Relaxed structures: Pm-3m LaMg(100) on Fm-3m LiF(100)

1 cell of LaMg(100) on 2 of LiF(100), with [001] along [001]; the film is strained by +0.1% and +0.1% in the plane and −0.1% along its normal. The learned potential PET-MAD placed the film on the substrate, for up to three pairs of terminations. DFT then relaxed up to 6 Å on each side of the interface, with the rest of the substrate held and the rest of the film rigid, and the same atoms of each slab alone.

The interface (18 F, 3 La, 18 Li and 3 Mg atoms), relaxed in r2SCAN+rVV10:
42
Lattice="2.8046 2.8046 0 -2.8046 2.8046 0 0 0 43.2" pbc="T T F"
F -1.398 1.402 7.422
F -1.398 4.207 7.422
Li -2.803 2.803 7.505
Li 0.001 2.803 7.505
Li -1.398 1.404 9.438
F -2.802 2.804 9.449
F 0.003 2.804 9.449
Li -1.398 4.209 9.438
Li 0 0 11.438
F -1.402 1.402 11.438
F 1.402 1.402 11.438
Li 0 2.805 11.438
F 0 0 13.421
Li -1.402 1.402 13.421
Li 1.402 1.402 13.421
F 0 2.805 13.421
Li 0 0 15.404
F -1.402 1.402 15.404
F 1.402 1.402 15.404
Li 0 2.805 15.404
F 0 0 17.387
Li -1.402 1.402 17.387
Li 1.402 1.402 17.387
F 0 2.805 17.387
Li 0 0 19.376
F -1.402 1.402 19.38
F 1.402 1.402 19.37
Li -0.001 2.805 19.376
Li 1.402 4.206 21.349
F 0 0 21.374
Li 1.402 1.402 21.389
F 0 2.804 21.374
F 1.402 1.402 23.273
Li 0 0 23.401
Li -0.001 2.806 23.402
F 1.402 4.207 23.585
Mg -1.403 1.403 25.883
La 1.402 1.403 27.965
Mg -1.403 1.403 29.984
La 1.402 1.403 31.979
Mg -1.401 1.402 33.942
La -1.401 4.203 35.784

The strained slab of Pm-3m LaMg(100) alone (3 La and 3 Mg atoms), relaxed in r2SCAN+rVV10:
6
Lattice="2.8046 2.8046 0 -2.8046 2.8046 0 0 0 23.04" pbc="T T F"
Mg 1.403 4.206 6.527
La -1.402 4.206 8.616
Mg -1.402 1.402 10.597
La 1.402 1.402 12.576
Mg -1.4 1.401 14.539
La -1.401 4.203 16.381

The interface (18 F, 3 La, 18 Li and 3 Mg atoms), relaxed in r2SCAN+rVV10:
42
Lattice="2.8046 2.8046 0 -2.8046 2.8046 0 0 0 43.2" pbc="T T F"
F -1.398 1.402 7.172
F -1.398 4.207 7.172
Li -2.803 2.803 7.254
Li 0.001 2.803 7.254
Li -1.398 1.404 9.188
F -2.802 2.804 9.199
F 0.003 2.804 9.199
Li -1.398 4.209 9.188
Li 0 0 11.188
F -1.402 1.402 11.188
F 1.402 1.402 11.188
Li 0 2.805 11.188
F 0 0 13.171
Li -1.402 1.402 13.171
Li 1.402 1.402 13.171
F 0 2.805 13.171
Li 0 0 15.154
F -1.402 1.402 15.154
F 1.402 1.402 15.154
Li 0 2.805 15.154
F 0 0 17.137
Li -1.402 1.402 17.137
Li 1.402 1.402 17.137
F 0 2.805 17.137
F -1.402 1.403 19.125
F 1.402 1.402 19.13
Li -0.001 2.804 19.126
Li 2.804 2.804 19.127
F 0 0 21.133
Li 1.401 1.402 21.112
F 0 2.805 21.133
Li 1.402 4.207 21.144
F -1.402 1.403 23.03
Li 0.001 0.001 23.166
Li 0.003 2.806 23.171
F -1.402 4.206 23.398
La -1.404 4.198 26.255
Mg 1.401 4.198 28.165
La -1.403 4.198 30.136
Mg 1.402 4.198 32.121
La -1.403 4.195 34.105
Mg 1.405 4.193 36.076

The strained slab of Pm-3m LaMg(100) alone (3 La and 3 Mg atoms), relaxed in r2SCAN+rVV10:
6
Lattice="2.8046 2.8046 0 -2.8046 2.8046 0 0 0 23.04" pbc="T T F"
La -1.403 4.2 6.588
Mg 1.402 4.199 8.481
La -1.402 4.199 10.431
Mg 1.404 4.198 12.408
La -1.401 4.196 14.391
Mg 1.408 4.193 16.363
